Relaxed structures: amorphous Ta0.9Zr0.1O1.49N0.64 on 4H-SiC

The learned potential PET-MAD made the insulator by melting and quenching. DFT then relaxed each cell, the stacks only partly.

A periodic stack with two interfaces, and hydrogen caps where the channel is cut (C120H24N23O51Si120Ta27Zr3), relaxed in r2SCAN:
368
Lattice="9.2284 5.328 0 -9.2284 5.328 0 0 0 46.1531" pbc="T T T"
Si 1.555 2.647 0.033
Si -1.577 2.653 0.003
Si -6.146 5.293 0.046
Si 0.01 5.322 0.048
Si -4.574 7.997 0.01
Si 1.531 7.995 0.027
Si 4.591 7.986 0.029
C 7.683 4.447 0.51
C -0.014 1.783 0.607
C -4.594 4.448 0.612
C -1.555 4.444 0.568
C 1.527 4.416 0.642
C 4.614 4.435 0.632
C -6.118 7.091 0.611
C -3.058 7.116 0.63
C 3.063 7.089 0.634
C 0.007 7.098 0.658
C 6.135 7.106 0.653
C 1.539 9.766 0.667
Si -0.006 1.778 2.507
Si -4.607 4.442 2.51
Si -1.545 4.44 2.496
Si 1.536 4.435 2.523
Si 4.619 4.439 2.513
Si 7.686 4.441 2.473
Si -6.141 7.101 2.514
Si -3.073 7.106 2.512
Si 0.002 7.104 2.526
Si 3.074 7.098 2.515
Si 6.147 7.1 2.523
Si 1.537 9.765 2.529
C -1.538 0.888 3.142
C 1.538 0.888 3.142
C -6.152 3.552 3.142
C -3.076 3.552 3.142
C 0 3.552 3.142
C 3.076 3.552 3.142
C 6.152 3.552 3.142
C -4.614 6.216 3.142
C -1.538 6.216 3.142
C 1.538 6.216 3.142
C 4.614 6.216 3.142
C 0 8.88 3.142
Si -1.538 0.888 5.036
Si 1.538 0.888 5.036
Si -6.152 3.552 5.036
Si -3.076 3.552 5.036
Si 0 3.552 5.036
Si 3.076 3.552 5.036
Si 6.152 3.552 5.036
Si -4.614 6.216 5.036
Si -1.538 6.216 5.036
Si 1.538 6.216 5.036
Si 4.614 6.216 5.036
Si 0 8.88 5.036
C -3.076 1.776 5.666
C 0 1.776 5.666
C 3.076 1.776 5.666
C -7.69 4.44 5.666
C -4.614 4.44 5.666
C -1.538 4.44 5.666
C 1.538 4.44 5.666
C 4.614 4.44 5.666
C 7.69 4.44 5.666
C -3.076 7.104 5.666
C 0 7.104 5.666
C 3.076 7.104 5.666
Si -3.076 1.776 7.554
Si 0 1.776 7.554
Si 3.076 1.776 7.554
Si -7.69 4.44 7.554
Si -4.614 4.44 7.554
Si -1.538 4.44 7.554
Si 1.538 4.44 7.554
Si 4.614 4.44 7.554
Si 7.69 4.44 7.554
Si -3.076 7.104 7.554
Si 0 7.104 7.554
Si 3.076 7.104 7.554
C 0 0 8.178
C -4.614 2.664 8.178
C -1.538 2.664 8.178
C 1.538 2.664 8.178
C 4.614 2.664 8.178
C -6.152 5.328 8.178
C -3.076 5.328 8.178
C 0 5.328 8.178
C 3.076 5.328 8.178
C 6.152 5.328 8.178
C -1.538 7.992 8.178
C 1.538 7.992 8.178
Si 0 0 10.071
Si -4.614 2.664 10.071
Si -1.538 2.664 10.071
Si 1.538 2.664 10.071
Si 4.614 2.664 10.071
Si -6.152 5.328 10.071
Si -3.076 5.328 10.071
Si 0 5.328 10.071
Si 3.076 5.328 10.071
Si 6.152 5.328 10.071
Si -1.538 7.992 10.071
Si 1.538 7.992 10.071
C -3.076 1.776 10.702
C 0 1.776 10.702
C 3.076 1.776 10.702
C -7.69 4.44 10.702
C -4.614 4.44 10.702
C -1.538 4.44 10.702
C 1.538 4.44 10.702
C 4.614 4.44 10.702
C 7.69 4.44 10.702
C -3.076 7.104 10.702
C 0 7.104 10.702
C 3.076 7.104 10.702
H -3.076 1.776 11.772
H 0 1.776 11.772
H 3.076 1.776 11.772
H -7.69 4.44 11.772
H -4.614 4.44 11.772
H -1.538 4.44 11.772
H 1.538 4.44 11.772
H 4.614 4.44 11.772
H 7.69 4.44 11.772
H -3.076 7.104 11.772
H 0 7.104 11.772
H 3.076 7.104 11.772
H -3.076 1.776 15.632
H 0 1.776 15.632
H 3.076 1.776 15.632
H -7.69 4.44 15.632
H -4.614 4.44 15.632
H -1.538 4.44 15.632
H 1.538 4.44 15.632
H 4.614 4.44 15.632
H 7.69 4.44 15.632
H -3.076 7.104 15.632
H 0 7.104 15.632
H 3.076 7.104 15.632
C -3.076 1.776 16.702
C 0 1.776 16.702
C 3.076 1.776 16.702
C -7.69 4.44 16.702
C -4.614 4.44 16.702
C -1.538 4.44 16.702
C 1.538 4.44 16.702
C 4.614 4.44 16.702
C 7.69 4.44 16.702
C -3.076 7.104 16.702
C 0 7.104 16.702
C 3.076 7.104 16.702
Si 0 0 17.333
Si -4.614 2.664 17.333
Si -1.538 2.664 17.333
Si 1.538 2.664 17.333
Si 4.614 2.664 17.333
Si -6.152 5.328 17.333
Si -3.076 5.328 17.333
Si 0 5.328 17.333
Si 3.076 5.328 17.333
Si 6.152 5.328 17.333
Si -1.538 7.992 17.333
Si 1.538 7.992 17.333
C 0 0 19.227
C -4.614 2.664 19.227
C -1.538 2.664 19.227
C 1.538 2.664 19.227
C 4.614 2.664 19.227
C -6.152 5.328 19.227
C -3.076 5.328 19.227
C 0 5.328 19.227
C 3.076 5.328 19.227
C 6.152 5.328 19.227
C -1.538 7.992 19.227
C 1.538 7.992 19.227
Si -3.076 1.776 19.85
Si 0 1.776 19.85
Si 3.076 1.776 19.85
Si -7.69 4.44 19.85
Si -4.614 4.44 19.85
Si -1.538 4.44 19.85
Si 1.538 4.44 19.85
Si 4.614 4.44 19.85
Si 7.69 4.44 19.85
Si -3.076 7.104 19.85
Si 0 7.104 19.85
Si 3.076 7.104 19.85
C -3.076 1.776 21.738
C 0 1.776 21.738
C 3.076 1.776 21.738
C -7.69 4.44 21.738
C -4.614 4.44 21.738
C -1.538 4.44 21.738
C 1.538 4.44 21.738
C 4.614 4.44 21.738
C 7.69 4.44 21.738
C -3.076 7.104 21.738
C 0 7.104 21.738
C 3.076 7.104 21.738
Si -1.538 0.888 22.369
Si 1.538 0.888 22.369
Si -6.152 3.552 22.369
Si -3.076 3.552 22.369
Si 0 3.552 22.369
Si 3.076 3.552 22.369
Si 6.152 3.552 22.369
Si -4.614 6.216 22.369
Si -1.538 6.216 22.369
Si 1.538 6.216 22.369
Si 4.614 6.216 22.369
Si 0 8.88 22.369
C -1.538 0.888 24.262
C 1.538 0.888 24.262
C -6.152 3.552 24.262
C -3.076 3.552 24.262
C 0 3.552 24.262
C 3.076 3.552 24.262
C 6.152 3.552 24.262
C -4.614 6.216 24.262
C -1.538 6.216 24.262
C 1.538 6.216 24.262
C 4.614 6.216 24.262
C 0 8.88 24.262
Si -3.074 1.774 24.872
Si -0.004 1.771 24.904
Si 3.081 1.779 24.892
Si -7.69 4.44 24.894
Si -4.61 4.442 24.878
Si -1.538 4.438 24.898
Si 1.54 4.439 24.913
Si 4.61 4.441 24.886
Si 7.693 4.441 24.896
Si -3.078 7.103 24.908
Si -0.002 7.1 24.894
Si 3.075 7.103 24.889
C -0.015 1.763 26.791
C -7.679 4.443 26.78
C -4.591 4.445 26.766
C -1.537 4.431 26.79
C 1.545 4.437 26.824
C 7.688 4.441 26.789
C 4.603 4.454 26.776
C -6.133 7.113 26.779
C -3.08 7.112 26.812
C -0.006 7.093 26.768
C 3.078 7.105 26.782
C 6.157 7.097 26.761
Si -4.605 2.666 27.344
Si -6.122 5.332 27.332
Si 6.148 5.316 27.345
Si 1.529 2.64 27.436
Si -1.535 2.655 27.385
Si 4.619 2.692 27.417
Si -0.003 5.319 27.419
Si 3.071 5.342 27.439
Si -1.531 7.992 27.41
Si 1.522 7.986 27.404
Si -3.052 5.342 27.457
Si 0.001 10.634 27.476
O -6.028 5.33 29.042
O -0.088 5.253 29.05
O 6.064 5.407 29.036
O -1.48 8.037 29.022
N 1.552 2.402 29.11
O -1.675 2.569 29.079
N -4.548 2.689 29.112
O 4.61 2.901 29.061
O 3.155 5.435 29.106
N 1.506 7.882 29.106
N -3.08 5.233 29.174
N 0.131 10.516 29.189
Ta -7.659 6.117 29.941
Ta -4.449 4.308 30.155
Ta 6.229 6.97 30.164
Ta 2.756 7.223 30.382
Ta 4.403 4.184 30.463
Zr -0.217 8.035 30.536
Zr -1.272 4.781 30.566
O 4.468 6.204 31.047
O -6.032 3.631 31.167
O -1.267 6.508 31.337
O 2.986 3.506 31.396
N -3.133 3.608 31.431
O 1.4 6.921 31.542
N 5.81 3.827 31.709
N -2.122 1.25 31.827
N 1.576 1.081 31.908
O 0.051 3.754 31.902
N -0.424 9.588 32.063
Ta 1.493 2.934 32.668
Ta 7.064 4.857 32.669
Ta -3.121 2.554 33.207
Ta -8.53 5.332 33.333
O 2.631 4.074 33.846
O 5.443 5.984 33.784
O -4.603 3.438 34.146
O 1.67 9.215 34.091
N 0.874 1.852 34.238
O 8.207 5.398 34.336
N -1.828 2.99 34.368
Ta 3.827 5.265 34.596
O 2.839 6.792 34.995
Ta 3.102 8.714 35.193
Zr -0.646 1.94 35.609
O -6.319 5.299 35.882
N 4.492 4.46 36.135
O 7.373 5.821 36.831
O 5.086 7.212 36.984
O -0.314 3.465 37.106
N 2.831 8.483 37.169
O 0.629 0.953 37.379
Ta 5.497 5.442 37.391
Ta -7.135 4.986 37.535
O 0.44 9.235 37.92
Ta 8.451 5.213 38.419
Ta 3.905 7.679 38.589
O 6.637 4.456 38.833
Ta -0.086 3.647 38.91
N 4.412 5.774 39.041
O -6.283 5.58 39.094
O -1.226 1.854 39.241
O 1.204 5.015 39.276
O -4.252 3.668 39.37
N 4.284 2.895 39.706
O -1.587 4.447 39.721
O 1.282 2.486 39.791
O 2.441 7.49 39.752
Ta 2.947 1.785 40.312
O -0.407 10.337 40.28
Ta 5.15 4.441 40.418
Ta 2.118 5.865 40.778
Ta -3.173 4.161 40.887
Ta -1.227 1.209 41.101
N 3.651 5.012 41.605
N -3.579 5.787 41.677
N 6.335 5.894 41.674
O -1.982 3.006 41.915
O -4.506 3.039 42.031
O 0.761 5.347 41.96
O -3.555 8.587 42.101
O 2.875 1.98 42.175
O -7.015 4.773 42.245
O -1.181 7.064 42.22
O 2.032 7.349 42.196
O 0.14 1.486 42.339
Ta -2.908 6.999 43.033
Ta 0.37 6.752 43.306
Ta 3.003 8.693 43.264
Ta 1.606 0.956 43.385
Ta -3.203 2.001 43.35
Ta 4.434 4.476 43.455
N 5.866 5.551 44.34
O -1.805 2.561 44.51
N -4.69 2.718 44.455
N 3.062 5.109 44.463
O -6.214 5.162 44.53
O -8.945 5.412 44.52
O -3.107 5.613 44.453
O -1.399 7.746 44.486
N 1.535 8.001 44.453
O -4.385 8.076 44.466
O 1.685 2.455 44.566
O 0.067 5.398 44.552
Si -9.196 5.332 46.133
Si 3.051 5.302 46.148
Si -3.082 5.375 46.084
Si 6.104 5.369 46.092
Si -1.508 7.96 46.12

A periodic stack with two interfaces, and hydrogen caps where the channel is cut (C120H24N23O51Si120Ta27Zr3), relaxed in r2SCAN:
368
Lattice="9.2284 5.328 0 -9.2284 5.328 0 0 0 43.6244" pbc="T T T"
Si -1.493 2.666 0.035
Si 1.571 2.673 0.046
Si 0.024 5.338 0.001
Si -4.555 7.966 0.026
Si -1.501 7.986 0.031
Si 1.596 7.989 0.1
C -3.031 1.761 0.62
C 0.031 1.771 0.628
C -7.642 4.444 0.631
C -4.567 4.437 0.564
C -1.493 4.439 0.645
C 4.637 4.424 0.602
C 1.559 4.453 0.6
C -6.116 7.103 0.631
C -3.024 7.082 0.64
C 0.04 7.107 0.646
C 3.141 7.102 0.623
C -1.516 9.772 0.562
Si 0.002 1.772 2.514
Si -7.68 4.445 2.516
Si -4.607 4.438 2.49
Si -1.533 4.442 2.522
Si 1.54 4.443 2.51
Si 4.618 4.437 2.5
Si 7.691 4.444 2.49
Si -6.146 7.101 2.515
Si -3.067 7.095 2.521
Si 0.004 7.102 2.528
Si 3.095 7.104 2.513
Si 6.157 7.099 2.505
C -1.538 0.888 3.142
C 1.538 0.888 3.142
C -6.152 3.552 3.142
C -3.076 3.552 3.142
C 0 3.552 3.142
C 3.076 3.552 3.142
C 6.152 3.552 3.142
C -4.614 6.216 3.142
C -1.538 6.216 3.142
C 1.538 6.216 3.142
C 4.614 6.216 3.142
C 0 8.88 3.142
Si -1.538 0.888 5.036
Si 1.538 0.888 5.036
Si -6.152 3.552 5.036
Si -3.076 3.552 5.036
Si 0 3.552 5.036
Si 3.076 3.552 5.036
Si 6.152 3.552 5.036
Si -4.614 6.216 5.036
Si -1.538 6.216 5.036
Si 1.538 6.216 5.036
Si 4.614 6.216 5.036
Si 0 8.88 5.036
C -3.076 1.776 5.666
C 0 1.776 5.666
C 3.076 1.776 5.666
C -7.69 4.44 5.666
C -4.614 4.44 5.666
C -1.538 4.44 5.666
C 1.538 4.44 5.666
C 4.614 4.44 5.666
C 7.69 4.44 5.666
C -3.076 7.104 5.666
C 0 7.104 5.666
C 3.076 7.104 5.666
Si -3.076 1.776 7.554
Si 0 1.776 7.554
Si 3.076 1.776 7.554
Si -7.69 4.44 7.554
Si -4.614 4.44 7.554
Si -1.538 4.44 7.554
Si 1.538 4.44 7.554
Si 4.614 4.44 7.554
Si 7.69 4.44 7.554
Si -3.076 7.104 7.554
Si 0 7.104 7.554
Si 3.076 7.104 7.554
C 0 0 8.178
C -4.614 2.664 8.178
C -1.538 2.664 8.178
C 1.538 2.664 8.178
C 4.614 2.664 8.178
C -6.152 5.328 8.178
C -3.076 5.328 8.178
C 0 5.328 8.178
C 3.076 5.328 8.178
C 6.152 5.328 8.178
C -1.538 7.992 8.178
C 1.538 7.992 8.178
Si 0 0 10.071
Si -4.614 2.664 10.071
Si -1.538 2.664 10.071
Si 1.538 2.664 10.071
Si 4.614 2.664 10.071
Si -6.152 5.328 10.071
Si -3.076 5.328 10.071
Si 0 5.328 10.071
Si 3.076 5.328 10.071
Si 6.152 5.328 10.071
Si -1.538 7.992 10.071
Si 1.538 7.992 10.071
C -3.076 1.776 10.702
C 0 1.776 10.702
C 3.076 1.776 10.702
C -7.69 4.44 10.702
C -4.614 4.44 10.702
C -1.538 4.44 10.702
C 1.538 4.44 10.702
C 4.614 4.44 10.702
C 7.69 4.44 10.702
C -3.076 7.104 10.702
C 0 7.104 10.702
C 3.076 7.104 10.702
H -3.076 1.776 11.772
H 0 1.776 11.772
H 3.076 1.776 11.772
H -7.69 4.44 11.772
H -4.614 4.44 11.772
H -1.538 4.44 11.772
H 1.538 4.44 11.772
H 4.614 4.44 11.772
H 7.69 4.44 11.772
H -3.076 7.104 11.772
H 0 7.104 11.772
H 3.076 7.104 11.772
H -3.076 1.776 15.632
H 0 1.776 15.632
H 3.076 1.776 15.632
H -7.69 4.44 15.632
H -4.614 4.44 15.632
H -1.538 4.44 15.632
H 1.538 4.44 15.632
H 4.614 4.44 15.632
H 7.69 4.44 15.632
H -3.076 7.104 15.632
H 0 7.104 15.632
H 3.076 7.104 15.632
C -3.076 1.776 16.702
C 0 1.776 16.702
C 3.076 1.776 16.702
C -7.69 4.44 16.702
C -4.614 4.44 16.702
C -1.538 4.44 16.702
C 1.538 4.44 16.702
C 4.614 4.44 16.702
C 7.69 4.44 16.702
C -3.076 7.104 16.702
C 0 7.104 16.702
C 3.076 7.104 16.702
Si 0 0 17.333
Si -4.614 2.664 17.333
Si -1.538 2.664 17.333
Si 1.538 2.664 17.333
Si 4.614 2.664 17.333
Si -6.152 5.328 17.333
Si -3.076 5.328 17.333
Si 0 5.328 17.333
Si 3.076 5.328 17.333
Si 6.152 5.328 17.333
Si -1.538 7.992 17.333
Si 1.538 7.992 17.333
C 0 0 19.227
C -4.614 2.664 19.227
C -1.538 2.664 19.227
C 1.538 2.664 19.227
C 4.614 2.664 19.227
C -6.152 5.328 19.227
C -3.076 5.328 19.227
C 0 5.328 19.227
C 3.076 5.328 19.227
C 6.152 5.328 19.227
C -1.538 7.992 19.227
C 1.538 7.992 19.227
Si -3.076 1.776 19.85
Si 0 1.776 19.85
Si 3.076 1.776 19.85
Si -7.69 4.44 19.85
Si -4.614 4.44 19.85
Si -1.538 4.44 19.85
Si 1.538 4.44 19.85
Si 4.614 4.44 19.85
Si 7.69 4.44 19.85
Si -3.076 7.104 19.85
Si 0 7.104 19.85
Si 3.076 7.104 19.85
C -3.076 1.776 21.738
C 0 1.776 21.738
C 3.076 1.776 21.738
C -7.69 4.44 21.738
C -4.614 4.44 21.738
C -1.538 4.44 21.738
C 1.538 4.44 21.738
C 4.614 4.44 21.738
C 7.69 4.44 21.738
C -3.076 7.104 21.738
C 0 7.104 21.738
C 3.076 7.104 21.738
Si -1.538 0.888 22.369
Si 1.538 0.888 22.369
Si -6.152 3.552 22.369
Si -3.076 3.552 22.369
Si 0 3.552 22.369
Si 3.076 3.552 22.369
Si 6.152 3.552 22.369
Si -4.614 6.216 22.369
Si -1.538 6.216 22.369
Si 1.538 6.216 22.369
Si 4.614 6.216 22.369
Si 0 8.88 22.369
C -1.538 0.888 24.262
C 1.538 0.888 24.262
C -6.152 3.552 24.262
C -3.076 3.552 24.262
C 0 3.552 24.262
C 3.076 3.552 24.262
C 6.152 3.552 24.262
C -4.614 6.216 24.262
C -1.538 6.216 24.262
C 1.538 6.216 24.262
C 4.614 6.216 24.262
C 0 8.88 24.262
Si -3.076 1.777 24.887
Si -0.002 1.777 24.882
Si 3.068 1.774 24.896
Si -4.616 4.437 24.887
Si -1.553 4.447 24.912
Si 1.533 4.433 24.905
Si 4.601 4.439 24.886
Si 7.688 4.442 24.879
Si -3.084 7.096 24.936
Si -0.009 7.107 24.89
Si 3.072 7.104 24.888
Si 1.528 9.77 24.899
C -0.028 1.788 26.749
C 7.658 4.448 26.741
C -3.092 1.785 26.778
C 3.035 1.76 26.794
C -4.646 4.423 26.759
C 1.495 4.424 26.818
C 4.557 4.445 26.77
C -1.597 4.459 26.831
C -0.046 7.113 26.765
C 3.044 7.112 26.766
C 1.492 9.782 26.8
C -3.122 7.089 26.897
Si 6.114 5.33 27.343
Si -0.057 0.033 27.42
Si 1.488 2.631 27.427
Si -1.549 2.673 27.397
Si 4.542 2.673 27.445
Si -6.176 5.291 27.373
Si -0.054 5.344 27.388
Si 3.019 5.354 27.417
Si -1.565 8.02 27.416
Si 1.495 8.004 27.399
Si 4.585 7.979 27.376
Si -3.164 5.284 27.534
O -4.605 2.664 29.015
O -1.406 2.706 29.019
O -6.076 5.244 29.03
O 0.03 5.424 29.04
O -1.518 8.241 29.043
N -0.248 0.181 29.126
O 1.44 2.427 29.113
N 6.028 5.238 29.061
N 1.471 7.885 29.096
N 4.294 2.786 29.172
O -3.416 5.075 29.18
N 2.944 5.412 29.185
Ta 4.568 4.485 30.007
Ta 1.4 6.33 29.978
Ta 7.659 4.512 30.147
Zr -6.256 6.811 30.278
Ta -0.298 1.929 30.401
Ta -4.474 3.937 30.426
N 5.947 3.853 31.323
O 7.674 6.22 31.254
O -0.32 3.618 31.422
O 3.74 7.679 31.488
O -0.425 9.081 31.545
N 1.261 1.128 31.589
O -5.62 5.1 31.551
N -3.113 3.666 31.702
O -1.509 6.233 31.703
O 3.637 4.901 31.953
N 1.185 6.747 32.014
O 3.746 2.169 32.16
Ta -1.669 4.434 32.516
Ta -0.578 7.574 32.561
Ta 2.974 6.556 32.714
Ta 4.982 3.486 32.88
Ta -6.949 5.71 32.974
N -2.275 8.464 33.646
O 1.562 9.403 33.77
O -0.721 3.549 34.07
O -2.548 5.529 34.055
N 5.164 5.099 34.181
O 1.923 5.412 34.344
O -0.411 6.935 34.435
O 3.464 7.427 34.375
O -0.873 0.786 34.522
N 1.916 1.673 34.502
O -4.457 7.573 34.634
O -5.577 4.941 34.722
Ta 7.038 4.773 34.919
Ta 0.188 2.295 35.117
Ta -2.536 7.015 35.2
Ta 0.643 5.822 35.586
Ta 2.431 8.908 35.587
Ta 4.397 5.98 35.746
Ta -5.61 6.506 35.872
O -1.973 8.733 36.162
O 0.8 9.87 36.264
O 0.56 4.058 36.409
O 1.516 7.235 36.367
N 6.166 5.952 36.462
O -1.338 5.998 36.613
O 3.998 7.717 36.625
O 3.638 4.556 36.728
N -3.87 6.613 36.837
N -0.407 1.801 37.02
N 2.399 1.946 37.217
N -6.167 4.694 37.217
O -3.114 3.835 37.363
Ta -8.05 5.719 37.741
Ta -2.715 5.558 37.987
Ta -1.971 1.161 38.072
Ta -4.992 3.369 38.296
Zr 0.103 3.477 38.414
Ta 3.376 3.495 38.37
O 8.339 5.132 38.553
O 1.882 4.311 39.003
O 5.51 7.144 39.148
O -1.048 5.067 39.219
O 0.855 1.802 39.325
O 4.658 4.467 39.309
O -1.538 2.622 39.375
N -4.086 4.66 39.52
O -7.568 4.837 39.468
N 3.031 7.682 39.491
O -2.791 6.883 39.619
O -5.624 7.263 39.602
O 0.09 7.462 39.742
Ta 1.552 8.444 40.313
Zr 4.52 5.968 40.706
Ta -2.905 3.385 40.812
Ta -4.521 6.28 40.794
Ta -1.213 6.439 40.758
Ta 1.507 1.033 40.995
N -4.297 2.609 41.816
N -2.891 5.263 41.804
N -6.04 5.486 41.816
N -8.965 5.374 41.89
O 5.976 5.357 41.927
O 1.59 2.617 42.022
O -1.53 2.81 42.022
O 3.118 5.41 41.975
O -0.094 5.462 41.972
O -4.415 7.758 42.024
O -1.479 7.831 42.008
O 1.665 7.97 42.091
Si -4.537 2.651 43.562
Si -9.179 5.321 43.588
Si -6.107 5.332 43.586
Si -2.999 5.31 43.591
Si 3.103 5.329 43.606
Si 6.159 5.324 43.559
